Relaxed surfaces of RbH3C4O4Cl4 (P-1)

Miller indices refer to the conventional cell with roughly a = 6.4 Å, b = 7.4 Å, c = 11.4 Å, alpha = 82.1°, beta = 76.2°, gamma = 87.7°. A slab's termination, or an adsorbate's site, needn't be the most stable one. Unless it was free, the lattice is the bulk crystal's, which may come from another functional.

A (010) slab (16 C, 16 Cl, 12 H, 16 O and 4 Rb atoms), relaxed in r2SCAN+rVV10:
64
Lattice="6.3387 0 0 3.4607 11.0507 0 0 0 28.8869" pbc="T T F"
Cl 5.27 8.311 8.207
Cl 8.078 9.16 8.164
O 6.846 5.88 8.475
H 7.382 4.759 8.705
O 1.523 3.72 8.883
C 6.834 8.217 9.037
C 7.378 6.787 9.195
Rb 4.181 4.909 9.267
Cl 6.518 0.653 9.574
Cl 3.038 1.309 9.59
C 7.324 3.157 9.905
O 8.303 6.632 10
H 6.719 8.68 10.013
C 1.447 1.737 10.232
H 3.747 8.887 10.46
O 6.436 3.639 10.609
O 5.046 6.827 11.243
H 1.472 1.589 11.309
C 3.704 8.756 11.538
H 4.915 1.947 11.743
O 3.23 3.917 11.818
C 4.158 7.348 11.907
Cl 8.427 9.197 12.089
Cl 4.945 9.84 12.252
Rb 7.298 5.581 12.587
C 4.667 2.292 12.743
C 4.107 3.727 12.672
O 3.598 6.825 12.953
H 4.02 5.866 13.159
Cl 3.389 1.221 13.365
O 4.577 4.594 13.474
Cl 6.156 2.148 13.719
Cl 6.485 7.914 15.167
O 1.726 5.468 15.413
Cl 2.914 8.841 15.522
H 2.283 4.196 15.728
O 2.705 3.237 15.934
C 7.974 7.77 16.144
C 2.196 6.335 16.214
Rb 5.344 4.481 16.3
Cl 1.358 0.222 16.635
Cl 4.215 0.865 16.798
C 2.145 2.714 16.98
O 3.073 6.145 17.069
H 7.726 8.115 17.144
C 2.599 1.306 17.348
O 1.257 3.235 17.644
H 4.831 8.473 17.578
O 6.206 6.423 18.278
H 2.556 1.175 18.427
C 4.855 8.325 18.655
H 5.922 1.382 18.874
O 4.338 3.43 18.887
C 5.318 6.905 18.982
Cl 3.265 8.753 19.297
Cl 6.124 9.409 19.313
Rb 2.122 5.152 19.619
C 5.264 3.275 19.692
C 5.807 1.845 19.85
O 4.78 6.342 20.004
H 5.26 5.303 20.181
O 5.795 4.182 20.412
Cl 4.564 0.902 20.723
Cl 1.033 1.751 20.679
